Relaxed structures from a DFT study of the aqueous cleavage of the Si-O bond of Si(OSiH3)2F-OSiH3 (a cluster model of SiO2) by H2F3⁻; 3 further explicit waters

They can include metastable forms and fragments. Learned potentials proposed many of the starting structures.

The reactants' complex (4 F, 17 H, 6 O and 4 Si atoms, charge -1, singlet), relaxed in B3LYP-D4 in a continuum of water:
31
pbc="F F F"
F 3.539 0.085 1.387
Si 2.255 -0.466 0.589
O 2.831 -1.155 -0.741
Si 2.676 -2.084 -2.1
O 1.517 -1.469 1.598
Si 0.636 -2.832 1.912
O 1.336 0.827 0.273
Si 0.917 1.893 -0.935
F -0.139 -1.73 -0.934
F -3.155 3.536 0.015
F -2.242 3.164 2.075
O -0.992 0.822 2.138
O -2.878 1.474 -1.627
O -1.977 -0.498 -0.006
H 1.847 -1.384 -3.104
H 4.046 -2.268 -2.636
H 2.099 -3.401 -1.761
H 0.96 -3.887 0.927
H -0.807 -2.519 1.893
H 1.024 -3.284 3.269
H -0.169 2.739 -0.405
H 0.469 1.142 -2.127
H 2.098 2.72 -1.275
H -0.925 -1.184 -0.549
H -2.698 3.354 1.047
H -0.106 0.971 1.766
H -1.426 1.71 2.139
H -3.006 2.259 -1.037
H -3.759 1.275 -1.978
H -2.312 0.209 -0.62
H -1.659 -0.02 0.807

The products' complex (4 F, 17 H, 6 O and 4 Si atoms, charge -1, singlet), relaxed in B3LYP-D4 in a continuum of water:
31
pbc="F F F"
F -1.798 -0.612 -1.323
Si -1.742 -1.27 0.262
O -2.161 0.2 0.894
Si -2.672 0.729 2.37
O -0.151 -1.7 0.02
Si 0.907 -2.574 0.953
O 1.245 1.882 -0.145
Si 1.028 1.984 1.493
F 0.333 0.945 -3.958
F -2.921 -2.317 -0.182
F -1.736 -1.999 1.819
O -0.727 1.753 -1.967
O 3.041 0.207 -1.1
O 1.194 -1.272 -2.438
H -3.866 -0.03 2.815
H -3.038 2.156 2.213
H -1.608 0.612 3.393
H 2.173 -2.633 0.189
H 1.156 -1.923 2.258
H 0.407 -3.953 1.166
H -0.228 2.736 1.705
H 2.155 2.715 2.129
H 0.929 0.64 2.106
H 0.818 -0.591 -3.03
H -0.124 1.334 -3.11
H 2.446 -0.374 -1.644
H -1.225 0.955 -1.676
H 3.65 0.618 -1.732
H 1.966 1.28 -0.502
H -0.012 1.857 -1.283
H 0.561 -1.356 -1.694

An intermediate (4 F, 17 H, 6 O and 4 Si atoms, charge -1, singlet), relaxed in B3LYP-D4 in a continuum of water:
31
pbc="F F F"
F 1.565 1.385 1.468
Si 0.667 0.865 0.047
O 1.27 2.161 -0.799
Si 2.312 3.382 -0.427
O 1.504 -0.59 0.086
Si 2.746 -1.096 1.065
O -0.755 1.004 0.928
Si -1.028 1.572 2.463
F -1.909 -2.768 0.69
F -0.206 0.345 -1.298
F -0.828 -2.395 -3.151
O 0.167 -2.729 -1.004
O -2.769 -0.648 0.072
O -2.972 -0.79 -2.599
H 3.649 2.865 -0.048
H 2.452 4.207 -1.652
H 1.786 4.238 0.664
H 3.921 -0.202 0.953
H 2.32 -1.204 2.479
H 3.117 -2.444 0.573
H -2.498 1.517 2.651
H -0.384 0.719 3.487
H -0.576 2.974 2.608
H -0.57 -2.829 -0.355
H -2.235 -1.382 -2.869
H 0.652 -1.919 -0.709
H -0.382 -2.531 -2.215
H -2.312 -1.807 0.424
H -2.058 0.009 0.276
H -3.78 -1.243 -2.886
H -2.865 -0.663 -0.922

An intermediate (4 F, 17 H, 6 O and 4 Si atoms, charge -1, singlet), relaxed in B3LYP-D4 in a continuum of water:
31
pbc="F F F"
F -0.816 -0.263 2.272
Si 0.12 -0.642 0.919
O 0.122 -2.257 1.192
Si -0.58 -3.359 2.203
O -0.938 0.025 -0.13
Si -1.395 -0.085 -1.712
O 1.309 -1.03 -0.532
Si 1.888 -2.553 -0.973
F 1.338 0.274 1.487
F -2.763 3.206 0.294
F -1.483 3.476 -1.579
O 0.83 3.022 -0.285
O -0.785 2.646 2.032
O 2.311 1.095 -1.356
H -0.134 -3.136 3.598
H -2.057 -3.258 2.126
H -0.143 -4.697 1.744
H -2.749 0.498 -1.825
H -1.435 -1.511 -2.12
H -0.454 0.644 -2.591
H 2.665 -3.155 0.129
H 2.772 -2.288 -2.131
H 0.761 -3.416 -1.376
H 0.045 3.202 -0.855
H -2.144 3.339 -0.657
H 2.218 1.181 -2.318
H 0.428 2.821 0.59
H -1.571 2.834 1.466
H -0.878 1.71 2.279
H 1.752 1.832 -0.962
H 1.764 -0.155 -0.929
